Relaxed structures: CdSe/Zn0.625Mg0.375S0.1875Te0.8125 on CdSe(001)

Each layer is strained to the substrate's lattice, and an alloy is one quasirandom cell.

Bulk Zn0.625Mg0.375S0.1875Te0.8125, strained in its (001) plane (6 Mg, 3 S, 13 Te and 10 Zn atoms), relaxed in r2SCAN+rVV10:
32
Lattice="8.6479 0 0 0 8.6479 0 0 0 12.0632" pbc="T T T"
Zn 4.331 4.532 0.649
Zn 0.017 4.372 0.767
Zn 4.222 8.466 0.776
Zn 0.148 8.573 0.897
S 2.205 8.507 2.115
Te 2.204 4.433 2.202
Te 6.475 8.624 2.204
Te 6.467 4.351 2.259
Mg 2.184 1.917 3.489
Zn 2.164 6.667 3.588
Zn 6.475 2.106 3.743
Zn 6.481 6.544 3.766
Te 4.318 2.041 5.237
Te 0.004 2.07 5.247
Te 0.056 6.609 5.175
Te 4.263 6.598 5.182
Mg 4.318 4.33 6.726
Mg 8.642 4.381 6.779
Zn 0.132 8.614 6.877
Zn 4.183 8.621 6.863
S 2.177 8.582 8.195
Te 6.454 8.577 8.285
Te 2.178 4.346 8.4
Te 6.447 4.458 8.46
Mg 2.142 1.91 9.659
Mg 2.363 6.688 9.832
Mg 6.456 2.134 9.932
Zn 6.313 6.598 10.029
Te 8.626 6.536 11.334
S 4.345 6.558 11.386
Te 0.067 2.101 11.477
Te 4.215 2.114 11.481

A superlattice of the two layers (24 Cd, 7 Mg, 4 S, 24 Se, 20 Te and 17 Zn atoms), relaxed in r2SCAN:
96
Lattice="8.6479 0 0 0 8.6479 0 0 0 36.4337" pbc="T T T"
Cd 0.034 4.324 0.708
Cd 4.295 4.349 0.749
Cd 4.35 0.007 0.799
Cd 8.63 0.037 0.755
Se 6.5 4.339 2.25
Se 2.154 0.017 2.296
Se 6.504 0.011 2.332
Se 2.153 4.327 2.307
Cd 2.163 2.166 3.846
Cd 6.493 2.202 3.826
Cd 2.156 6.501 3.828
Cd 6.498 6.471 3.832
Se -0.001 2.173 5.377
Se 4.333 2.174 5.369
Se 0.004 6.489 5.377
Se 4.327 6.491 5.357
Cd 0.002 0.006 6.906
Cd 4.327 0.004 6.896
Cd 0.006 4.33 6.914
Cd 4.325 4.336 6.903
Se 2.168 0.001 8.443
Se 6.486 0.001 8.438
Se 2.168 4.332 8.446
Se 6.486 4.331 8.44
Cd 2.167 2.168 9.974
Cd 6.486 2.164 9.966
Cd 2.164 6.489 9.987
Cd 6.489 6.492 9.976
Se 4.33 2.166 11.509
Se 8.647 2.167 11.503
Se 4.332 6.48 11.519
Se 8.645 6.481 11.521
Cd 0.006 0.007 13.037
Cd 4.323 0.002 13.037
Cd 4.353 4.319 13.056
Cd 8.623 4.317 13.055
Se 2.165 0 14.574
Se 6.487 0.012 14.568
Se 2.164 4.314 14.554
Se 6.487 4.303 14.635
Cd 2.167 2.171 16.097
Cd 2.162 6.467 16.084
Cd 6.488 6.515 16.11
Cd 6.483 2.121 16.17
Se 0.011 6.487 17.64
Se 4.313 6.487 17.647
Se 0.031 2.132 17.672
Se 4.294 2.136 17.682
Zn 4.341 4.326 18.921
Zn 8.631 4.321 18.901
Zn 0.137 8.615 18.946
Zn 4.186 8.619 18.954
S 2.155 8.565 20.239
Te 6.491 0.004 20.321
Te 2.154 4.37 20.366
Te 6.493 4.306 20.46
Mg 2.123 1.911 21.695
Zn 2.159 6.668 21.674
Zn 6.493 2.077 21.941
Zn 6.487 6.555 21.885
Te 0.064 6.6 23.303
Te 4.257 6.609 23.287
Te 4.305 2.045 23.39
Te 8.639 2.047 23.473
Mg 4.311 4.356 24.864
Mg 8.627 4.389 24.94
Zn 4.181 8.616 25.005
Zn 0.139 8.568 25.061
S 2.192 8.58 26.358
Te 6.449 8.552 26.431
Te 2.178 4.365 26.545
Te 6.434 4.45 26.61
Mg 2.179 1.927 27.805
Mg 2.368 6.701 27.997
Mg 6.479 2.114 28.067
Zn 6.311 6.592 28.191
Te 8.632 6.549 29.485
S 4.339 6.567 29.534
Te 0.09 2.077 29.612
Te 4.24 2.092 29.623
Zn 4.305 4.528 30.825
Zn 0.028 4.36 30.942
Zn 4.229 8.457 31.02
Zn 0.148 8.569 31.143
Te 2.203 4.441 32.398
Te 6.458 4.357 32.391
S 2.211 8.502 32.374
Te 6.471 8.614 32.466
Mg 2.202 1.945 33.702
Zn 6.436 2.173 33.917
Zn 2.168 6.648 33.851
Zn 6.487 6.475 33.976
Te 8.632 2.157 35.364
Te 0.038 6.526 35.41
Te 4.296 6.525 35.426
Te 4.327 2.154 35.453
